Relaxed structures from a DFT study of gaseous Sn(SiH3)4; name: tetrakis(silyl)tin

They can include metastable forms and fragments. An ion may have rearranged or come apart. Learned potentials proposed many of the starting structures.

The neutral form of Sn(SiH3)4 (12 H, 4 Si and 1 Sn atoms, singlet), relaxed in ωB97X-D3(BJ):
17
pbc="F F F"
Sn 0.001 0.001 0.001
Si -0.564 -2.408 0.526
H 0.128 -3.322 -0.422
H -2.03 -2.633 0.415
H -0.137 -2.751 1.909
Si -1.2 1.521 1.626
H -0.884 2.945 1.336
H -0.784 1.22 3.022
H -2.672 1.333 1.522
Si 2.498 0.345 0.205
H 3.223 -0.541 -0.745
H 2.954 0.03 1.586
H 2.855 1.756 -0.099
Si -0.734 0.543 -2.358
H -0.037 -0.337 -3.333
H -0.418 1.958 -2.688
H -2.2 0.34 -2.503

The cation of Sn(SiH3)4 (12 H, 4 Si and 1 Sn atoms, charge +1, doublet), relaxed in ωB97X-D3(BJ):
17
pbc="F F F"
Sn 0.322 -0.351 0.135
Si -0.592 -2.677 0.595
H 0.087 -3.59 -0.351
H -2.052 -2.613 0.363
H -0.262 -2.985 2.005
Si -1.357 1.445 1.094
H -1.265 2.712 0.342
H -0.786 1.549 2.46
H -2.691 0.815 1.05
Si 2.759 0.363 0.232
H 3.446 -0.355 -0.864
H 3.268 -0.03 1.564
H 2.776 1.83 0.033
Si -0.811 0.867 -1.918
H -0.528 -0.165 -2.947
H -0.055 2.12 -2.103
H -2.257 1.064 -1.692

The anion of Sn(SiH3)4 (12 H, 4 Si and 1 Sn atoms, charge -1, doublet), relaxed in ωB97X-D3(BJ):
17
pbc="F F F"
Sn -0.326 -0.461 -0.458
Si -0.477 -2.584 1.196
H 0.339 -3.709 0.625
H -1.881 -3.118 1.216
H -0.076 -2.539 2.651
Si -1.228 1.192 1.277
H -1.328 2.6 0.773
H -0.394 1.276 2.519
H -2.606 0.854 1.764
Si 2.129 0.098 0.008
H 3.043 -0.224 -1.137
H 2.703 -0.635 1.182
H 2.372 1.549 0.292
Si -0.497 1.192 -2.581
H 0.067 0.518 -3.8
H 0.106 2.576 -2.61
H -1.945 1.414 -2.917
